Relaxed surfaces of Mg4MoTi5O16 (P1)

Miller indices refer to the conventional cell with roughly a = 5.9 Å, b = 5.9 Å, c = 9.3 Å, alpha = 90.0°, beta = 90.0°, gamma = 60.0°. A slab's termination, or an adsorbate's site, needn't be the most stable one. Unless it was free, the lattice is the bulk crystal's, which may come from another functional.

A (001) slab (16 Mg, 4 Mo, 64 O and 20 Ti atoms, net moment 0.6 μB), relaxed in r2SCAN with the first 52 atoms held:
104
Lattice="5.9191 0 0 0.0021 10.3072 0 0 0 32.5681" pbc="T T F"
Mg 2.964 1.635 12.092
Mg 0.006 6.788 12.092
O 1.311 2.577 12.576
O 4.585 2.631 12.576
O 0.032 4.892 12.584
O 4.272 7.73 12.576
O 1.626 7.785 12.576
O 2.992 10.045 12.584
O 2.964 5.085 12.739
O 0.006 10.239 12.739
Ti 0.145 1.607 13.73
Ti 4.341 4.125 13.73
Ti 1.453 4.367 13.741
Ti 3.106 6.761 13.73
Ti 1.382 9.279 13.73
Ti 4.414 9.52 13.741
O 1.473 0.759 14.659
O 4.476 0.796 14.659
O 2.942 3.4 14.67
O 1.517 5.95 14.659
O 4.433 5.913 14.659
O 5.903 8.553 14.67
O 0.005 3.367 14.774
O 2.965 8.52 14.774
Mg 2.963 1.646 15.797
Mg 0.004 6.8 15.797
Mg 0.003 3.39 16.771
Mg 2.964 8.543 16.771
O 2.968 0.13 17.278
O 1.633 2.405 17.26
O 4.292 2.406 17.259
O 0.009 5.283 17.278
O 1.334 7.56 17.259
O 4.594 7.558 17.26
O 0.006 0.01 17.405
O 2.967 5.164 17.405
Ti 1.439 0.809 18.418
Ti 4.476 0.791 18.406
Ti 1.517 5.945 18.406
Ti 4.399 5.962 18.418
Mo 2.969 3.41 18.494
Mo 0.01 8.564 18.494
O 0.002 1.61 19.381
O 1.476 4.239 19.393
O 4.455 4.245 19.392
O 2.963 6.764 19.381
O 1.496 9.398 19.392
O 4.437 9.392 19.393
O 2.965 1.572 19.527
O 0.007 6.725 19.527
Mg 0.005 3.333 20.541
Mg 2.965 8.487 20.541
O 4.545 7.675 7.841
O 5.911 0.085 7.928
O 2.926 0.199 7.891
O 4.315 2.524 7.856
O 1.682 2.553 7.933
O 5.89 5.33 7.932
O 1.322 7.662 7.874
O 2.941 5.195 7.985
Mg 0.007 3.456 8.404
Mg 2.937 8.632 8.376
Ti 4.403 0.928 8.764
Ti 4.438 6.12 8.781
Ti 1.427 0.872 8.892
Ti 1.465 6.111 8.895
Mo 2.941 3.481 9.035
Mo 5.903 8.628 9.03
O 0.016 1.787 9.846
O 4.425 4.183 9.922
O 1.401 4.284 9.916
O 2.933 6.95 9.86
O 4.36 9.438 9.881
O 1.528 9.467 9.917
O 2.971 1.704 10.074
O 5.877 6.803 10.085
Mg 0.013 3.359 11.181
Mg 2.974 8.539 11.17
Mg 2.966 1.587 21.461
Mg 0.007 6.741 21.461
O 1.351 2.541 22.048
O 4.58 2.541 22.049
O 1.622 7.694 22.049
O 4.312 7.694 22.048
O 0.007 4.871 22.056
O 2.967 10.024 22.056
O 2.966 5.034 22.211
O 0.008 10.187 22.211
Ti 0.005 1.586 23.179
Ti 1.497 4.185 23.201
Ti 4.435 4.185 23.204
Ti 2.966 6.74 23.179
Ti 1.476 9.339 23.204
Ti 4.457 9.339 23.201
O 1.409 0.697 24.207
O 4.522 0.697 24.206
O 0.006 3.313 24.178
O 2.965 3.412 24.219
O 1.563 5.85 24.206
O 4.369 5.851 24.207
O 2.966 8.467 24.178
O 0.007 8.565 24.219
Mg 2.966 1.605 24.727
Mg 0.007 6.759 24.727

A (001) slab (16 Mg, 4 Mo, 64 O and 20 Ti atoms), relaxed in r2SCAN with the first 52 atoms held:
104
Lattice="5.9191 0 0 0.0021 10.3072 0 0 0 32.5691" pbc="T T F"
Mg 0.003 3.435 12.028
Mg 2.964 8.588 12.028
O 2.968 0.175 12.536
O 1.633 2.45 12.518
O 4.292 2.451 12.516
O 0.009 5.329 12.536
O 1.334 7.605 12.516
O 4.594 7.603 12.518
O 0.006 0.056 12.662
O 2.967 5.209 12.662
Ti 4.476 0.836 13.663
Ti 1.439 0.854 13.676
Ti 1.517 5.99 13.663
Ti 4.399 6.007 13.676
Mo 2.969 3.455 13.751
Mo 0.01 8.609 13.751
O 0.002 1.655 14.638
O 2.962 6.809 14.638
O 1.476 4.284 14.65
O 4.455 4.29 14.65
O 1.496 9.443 14.65
O 4.437 9.437 14.65
O 2.965 1.617 14.785
O 0.007 6.77 14.785
Mg 0.005 3.378 15.798
Mg 2.965 8.532 15.798
Mg 2.964 1.635 16.771
Mg 0.006 6.788 16.771
O 1.311 2.577 17.255
O 4.585 2.631 17.254
O 0.032 4.892 17.262
O 4.272 7.73 17.255
O 1.626 7.785 17.254
O 2.992 10.045 17.262
O 2.964 5.085 17.417
O 0.006 10.239 17.417
Ti 0.145 1.607 18.408
Ti 4.341 4.125 18.408
Ti 1.453 4.367 18.419
Ti 3.106 6.761 18.408
Ti 1.382 9.279 18.408
Ti 4.414 9.52 18.419
O 1.473 0.759 19.338
O 4.476 0.796 19.337
O 2.942 3.4 19.348
O 1.517 5.95 19.337
O 4.433 5.913 19.338
O 5.903 8.553 19.348
O 0.005 3.367 19.453
O 2.965 8.52 19.453
Mg 2.963 1.646 20.476
Mg 0.004 6.8 20.476
O 1.328 2.608 7.908
O 4.596 2.608 7.907
O 0.003 4.922 7.901
O 1.638 7.762 7.908
O 4.288 7.761 7.908
O 2.964 10.076 7.901
O 2.963 5.095 7.97
O 0.004 10.248 7.97
Mg 2.962 1.651 8.34
Mg 0.004 6.805 8.339
Ti 1.48 4.203 8.846
Ti 4.446 4.203 8.845
Ti 1.487 9.357 8.845
Ti 4.441 9.357 8.845
Ti 0.002 1.622 8.939
Ti 2.963 6.776 8.94
O 1.509 0.838 9.873
O 4.414 0.838 9.873
O 2.962 3.349 9.875
O 1.455 5.991 9.872
O 4.47 5.991 9.873
O 0.004 8.502 9.874
O 0.002 3.39 10.057
O 2.963 8.543 10.057
Mg 2.961 1.674 11.023
Mg 0.003 6.827 11.023
Mg 0.001 3.4 21.396
Mg 2.962 8.554 21.397
O 2.962 0.113 22.008
O 1.596 2.424 21.978
O 4.325 2.426 21.978
O 0.004 5.267 22.008
O 1.367 7.579 21.978
O 4.556 7.578 21.978
O 0.001 0.036 22.15
O 2.962 5.189 22.151
Ti 1.47 0.813 23.164
Ti 4.453 0.814 23.166
Mo 2.961 3.395 23.161
Ti 1.494 5.965 23.167
Ti 4.431 5.964 23.165
Mo 0.002 8.549 23.16
O 0.002 1.598 24.184
O 2.961 1.586 24.188
O 1.531 4.326 24.22
O 4.392 4.325 24.219
O 0.002 6.74 24.188
O 2.962 6.75 24.184
O 1.433 9.479 24.217
O 4.492 9.48 24.218
Mg 2.963 8.539 24.747
Mg 0.002 3.385 24.752

A (01-2) slab (16 Mg, 4 Mo, 64 O and 20 Ti atoms, net moment 2 μB), relaxed in r2SCAN with the first 43 atoms held:
104
Lattice="5.9191 0 0 0.0022 13.9307 0 0 0 28.5415" pbc="T T F"
Mg 2.963 4.407 11.621
O 2.99 6.512 11.675
O 0.004 6.76 11.659
Ti 1.515 1.091 11.767
Ti 4.397 1.112 11.764
O 2.96 2.354 11.931
O 0.004 2.424 12.065
Mg 0.003 12.034 12.29
O 1.473 8.668 12.514
O 4.476 8.695 12.489
Mg 2.963 10.091 12.752
Ti 4.412 6.908 12.883
Ti 1.38 6.723 13.038
O 1.624 4.842 13.198
O 4.269 4.802 13.235
O 1.633 11.639 13.317
O 4.292 11.639 13.315
Mg 0.004 3.781 13.516
Mo 2.969 13.214 13.546
O 1.474 0.502 13.648
O 4.453 0.506 13.643
O 5.901 6.824 14.221
O 2.963 6.87 14.32
Ti 3.104 4.868 14.741
O 2.968 9.976 14.869
O 0.006 9.973 15.043
Mg 0.003 0.611 15.106
O 2.962 2.963 15.144
O 0.03 2.716 15.161
Ti 1.439 11.246 15.249
Ti 4.476 11.225 15.252
O 0.002 12.488 15.416
O 2.965 12.559 15.55
Mg 2.962 8.237 15.776
O 1.515 4.899 15.974
O 4.431 4.872 15.999
Mg 0.002 6.295 16.237
Ti 1.451 3.112 16.368
Ti 4.339 2.926 16.523
O 1.309 1.006 16.721
O 4.583 1.045 16.683
O 1.332 7.843 16.8
O 4.592 7.843 16.802
O 3.013 0.25 7.395
O 2.96 3.704 7.862
O 0.001 3.622 8.065
O 5.916 6.131 8.079
O 0.03 10.075 8.144
O 2.94 10.611 8.099
Ti 2.992 12.644 8.163
Ti 1.507 4.863 8.431
Ti 4.41 4.861 8.434
Mg 5.886 8.04 8.396
O 2.959 6.162 8.472
Mg 2.965 1.822 8.59
O 1.413 12.447 9.081
O 4.492 12.419 9.143
Ti 1.373 10.512 9.246
Ti 4.292 10.445 9.521
Mg 5.91 13.812 9.456
O 4.535 8.54 9.717
O 1.378 1.419 9.76
O 4.546 1.425 9.768
O 1.324 8.524 9.753
Mo 0.007 2.958 10.021
Mg 2.944 7.451 9.976
O 1.489 4.44 10.158
O 4.437 4.433 10.16
O 2.943 10.524 10.687
O 5.904 10.61 10.791
Ti 0.119 8.692 11.331
O 0.007 13.766 11.427
O 2.966 13.76 11.553
Mo 0.053 9.389 17.013
Mg 2.958 13.928 17.014
O 1.508 10.648 17.126
O 4.438 10.609 17.106
O 2.94 3.037 17.69
O 0.013 3.092 17.822
Ti 0.129 1.168 18.285
O 0.002 6.126 18.338
O 2.96 6.075 18.435
O 0.075 13.03 18.49
Mg 2.995 10.689 18.648
Ti 4.378 7.454 18.724
O 2.986 12.881 18.676
Ti 1.448 7.322 18.864
O 2.978 8.629 18.945
O 5.915 8.695 19.064
O 4.522 1.039 19.427
Mg 0.061 4.429 19.386
O 1.499 1.073 19.49
Mg 3.04 2.414 19.607
Ti 1.399 12.944 19.806
Ti 4.631 13.007 19.76
O 1.593 11.166 20.075
O 4.377 11.213 20.061
O 4.321 3.902 20.234
O 1.768 3.985 20.221
Mo 3.072 5.319 20.199
Mg 0.005 10.184 20.293
O 4.329 6.641 20.518
O 1.557 6.677 20.508
O 0.042 13.184 21.025

A (01-1) slab (24 Mg, 6 Mo, 96 O and 30 Ti atoms), relaxed in r2SCAN with the first 66 atoms held:
156
Lattice="5.9191 0 0 0.0023 21.4335 0 0 0 28.4791" pbc="T T F"
Mg 0.002 9.869 11.831
Mg 2.963 20.586 11.831
O 1.631 0.8 11.862
O 4.29 0.799 11.86
O 2.962 6.363 11.88
O 1.332 11.516 11.86
O 4.592 11.516 11.862
O 0.004 17.08 11.88
O 0.03 6.134 11.977
O 1.515 8.463 12.036
O 2.99 16.851 11.977
O 4.476 19.18 12.036
O 4.431 8.446 12.068
O 1.473 19.163 12.068
Mg 0.003 4.126 12.61
Mg 2.963 14.843 12.61
Ti 1.451 6.902 12.99
Ti 4.412 17.618 12.99
Ti 4.339 6.777 13.197
Ti 1.38 17.493 13.197
O 0 2.285 13.571
O 2.96 13.002 13.571
O 2.963 2.396 13.675
O 0.004 13.112 13.675
Ti 4.473 1.038 13.826
Ti 1.436 1.057 13.817
Ti 1.515 11.755 13.826
Ti 4.397 11.774 13.817
O 0.007 10.448 13.87
O 2.968 21.165 13.87
O 1.309 5.025 14.008
O 4.583 5.05 13.96
O 2.965 10.502 14.035
O 4.27 15.741 14.008
O 1.624 15.767 13.96
O 0.006 21.219 14.035
O 2.94 7.257 14.283
O 5.901 17.974 14.283
O 0.002 7.333 14.362
O 2.963 18.05 14.362
Mg 2.962 4.15 14.606
Mg 0.004 14.867 14.606
Mg 0.001 9.099 15.293
Mg 2.962 19.816 15.293
Ti 0.143 5.577 15.411
Ti 3.104 16.293 15.411
O 1.492 1.095 15.791
O 4.433 1.092 15.797
O 1.474 11.809 15.797
O 4.453 11.811 15.791
Mo 2.967 10.624 16.096
Mo 0.008 21.341 16.096
O 0.002 3.907 16.411
Mg 2.961 7.413 16.362
O 1.631 9.06 16.392
O 4.29 9.059 16.39
O 2.962 14.623 16.411
Mg 0.002 18.129 16.362
O 1.332 19.776 16.39
O 4.592 19.777 16.392
O 2.988 3.678 16.507
O 0.03 14.395 16.507
O 1.47 5.989 16.599
O 4.474 6.006 16.566
O 1.515 16.723 16.566
O 4.431 16.706 16.599
O 0.007 8.779 7.403
O 2.968 19.496 7.403
O 2.946 8.433 7.538
O 5.907 19.15 7.538
Mg 2.929 6.486 8.322
Mg 5.89 17.203 8.322
Ti 4.47 8.968 8.547
Ti 1.512 19.685 8.547
O 2.953 4.587 8.64
Ti 1.361 8.958 8.611
O 5.914 15.304 8.64
Ti 4.322 19.675 8.611
O 5.916 4.723 8.96
O 2.958 15.44 8.96
O 5.918 2.21 9.283
O 2.959 12.927 9.283
Ti 1.451 3.501 9.405
Ti 4.464 3.502 9.401
Ti 1.506 14.219 9.401
Ti 4.412 14.218 9.405
O 2.959 2.226 9.48
O 1.556 7.332 9.466
O 4.302 7.319 9.485
O 5.919 12.943 9.48
O 1.344 18.035 9.485
O 4.517 18.048 9.466
O 5.9 9.644 9.736
O 2.941 20.361 9.737
O 2.929 9.732 9.772
O 5.89 20.449 9.772
Mg 5.897 6.346 10.068
Mg 2.939 17.062 10.068
Mg 5.916 0.78 10.71
Mg 2.958 11.496 10.71
Ti 3.069 8.096 10.96
Ti 0.11 18.813 10.96
O 1.451 3.733 11.172
O 4.468 3.739 11.167
O 4.412 14.45 11.171
O 1.51 14.455 11.167
Mo 2.962 2.325 11.557
Mo 0.004 13.042 11.557
Mg 2.983 1.658 17.186
Mg 0.024 12.375 17.186
Ti 4.437 4.416 17.542
Ti 1.478 15.133 17.542
Ti 1.424 4.273 17.65
Ti 4.384 14.989 17.65
O 0.009 10.508 18.141
O 2.97 21.225 18.141
O 2.964 10.631 18.242
O 0.006 21.348 18.242
Ti 1.515 9.39 18.344
Ti 4.476 20.106 18.344
O 1.616 2.592 18.436
O 2.96 7.992 18.401
Ti 4.406 9.368 18.388
O 4.576 13.308 18.436
O 5.92 18.709 18.401
Ti 1.448 20.084 18.388
O 4.233 2.584 18.539
O 0.012 7.871 18.452
O 1.274 13.301 18.539
O 2.972 18.588 18.453
O 5.913 4.697 18.823
O 2.955 15.414 18.823
O 2.97 4.937 18.9
O 0.011 15.654 18.9
Mg 5.911 2.604 19.623
Mg 2.952 13.321 19.623
Mg 2.997 6.709 19.918
Mg 0.038 17.426 19.918
Ti 3.028 3.319 19.979
Ti 0.07 14.036 19.979
O 4.57 9.14 20.248
O 1.611 19.857 20.248
Mo 0.035 7.827 20.273
O 1.339 9.144 20.278
Mo 2.996 18.544 20.274
O 4.3 19.861 20.278
O 1.293 6.537 20.849
O 4.254 17.254 20.849
O 1.453 3.41 20.874
Mg 0.053 4.926 20.919
O 4.703 6.564 20.879
O 4.413 14.126 20.874
Mg 3.014 15.643 20.919
O 1.745 17.281 20.879
O 4.507 3.507 20.956
O 1.549 14.223 20.956
